Relaxed crystal structures

BaRu6O12 (P4/n), relaxed in r2SCAN:
{"group": "P4/n", "origin": 2, "cell": {"a": 9.883, "c": 9.452}, "sites": [["Ba", "2c", 0.25, 0.25, 0.1254], ["Ba", "2c", 0.25, 0.25, 0.7055], ["Ru", "8g", 0.0816, 0.6008, 0.9171], ["Ru", "8g", 0.08, 0.6053, 0.5829], ["Ru", "8g", 0.0817, 0.6037, 0.2502], ["O", "8g", 0.0515, 0.4006, 0.2487], ["O", "8g", 0.0517, 0.4008, 0.5843], ["O", "8g", 0.0543, 0.3965, 0.9168], ["O", "8g", 0.0892, 0.7947, 0.9163], ["O", "8g", 0.0906, 0.7969, 0.2503], ["O", "8g", 0.0927, 0.7975, 0.5832]]}

Zr6RuO (P-1), relaxed in r2SCAN:
{"group": "P-1", "cell": {"a": 5.06, "b": 5.727, "c": 5.844, "alpha": 82.19, "beta": 66.29, "gamma": 89.6}, "sites": [["Zr", "2i", 0.098, 0.633, 0.762], ["Zr", "2i", 0.2611, 0.171, 0.4872], ["Zr", "2i", 0.4272, 0.7184, 0.1506], ["Ru", "1a", 0, 0, 0], ["O", "1h", 0.5, 0.5, 0.5]]}

Zr6RuO (Pmc21), relaxed in r2SCAN:
{"group": "Pmc2_1", "cell": {"a": 17.57, "b": 5.763, "c": 6.239}, "sites": [["Zr", "2a", 0, 0.5972, 0.036], ["Zr", "4c", 0.0981, 0.0959, 0.1892], ["Zr", "4c", 0.1754, 0.5864, 0.3199], ["Zr", "4c", 0.2464, 0.0792, 0.4625], ["Zr", "4c", 0.3323, 0.608, 0.6087], ["Zr", "4c", 0.3986, 0.1075, 0.7283], ["Zr", "2b", 0.5, 0.5813, 0.8864], ["Ru", "2a", 0, 0.1757, 0.8856], ["Ru", "2b", 0.5, 0.1542, 0.0385], ["O", "4c", 0.213, 0.2562, 0.1417]]}
